Relaxed point defects in Cs2PbI4 (I4/mmm)

Each is one defect in a periodic cell, named by the atoms that it adds and removes. Nearby atoms may have rearranged, and its site needn't be the most stable one. Unless it was free, the lattice is the bulk crystal's, which may come from another functional.

Te in place of one I atom (Cs16I31Pb8Te, charge -1), relaxed in r2SCAN+rVV10:
56
Lattice="-12.4323 0 0 0 -12.4323 0 -6.2162 -6.2162 19.1269" pbc="T T T"
Pb -0.01 -12.262 0.001
Te -12.435 -9.323 0.042
Pb -12.427 -6.382 0.001
I -9.308 -6.162 0.049
I -6.218 -3.108 0.009
I -3.131 -0.068 0.056
Cs -9.42 -9.367 2.557
Cs -3.038 -9.298 2.556
Cs -9.444 -3.081 2.593
Cs -2.992 -3.144 2.598
I -6.265 -12.446 3.209
I -6.155 -6.195 3.213
I -12.387 -12.544 3.259
I -12.44 -6.085 3.26
I -9.332 -9.331 6.361
I -3.115 -9.337 6.356
I -9.29 -3.111 6.387
I -3.121 -3.1 6.388
Cs -12.431 -12.432 6.95
Cs -6.213 -12.438 6.917
Cs -12.425 -6.213 6.941
Cs -6.219 -6.208 6.92
I -6.218 -9.329 9.546
Pb -3.109 -9.324 9.545
I -3.107 -6.216 9.547
Pb -15.54 -15.54 9.574
Pb -9.321 -15.543 9.575
I -6.214 -15.537 9.567
I -15.539 -12.432 9.572
I -9.323 -12.436 9.557
I -12.434 -9.327 9.558
Pb -9.326 -9.327 9.551
I -9.324 -6.22 9.561
I -12.431 -3.112 9.575
Cs -12.429 -12.432 12.202
Cs -6.223 -12.436 12.179
Cs -12.439 -6.223 12.202
Cs -6.214 -6.219 12.174
I -15.53 -9.313 12.729
I -9.347 -9.335 12.738
I -15.534 -15.549 12.764
I -9.32 -15.531 12.767
I -12.461 -12.383 15.908
I -6.173 -12.363 15.862
I -12.377 -6.262 15.907
I -6.278 -6.27 15.866
Cs -15.622 -9.357 16.521
Cs -9.248 -9.296 16.525
Cs -9.206 -15.578 16.575
Cs -15.685 -15.509 16.572
I -12.438 -15.54 19.11
Pb -12.427 -12.426 19.123
I -9.335 -12.376 19.079
I -6.215 -9.322 19.087
I -15.534 -6.281 19.065
Pb -12.441 -6.221 19.121
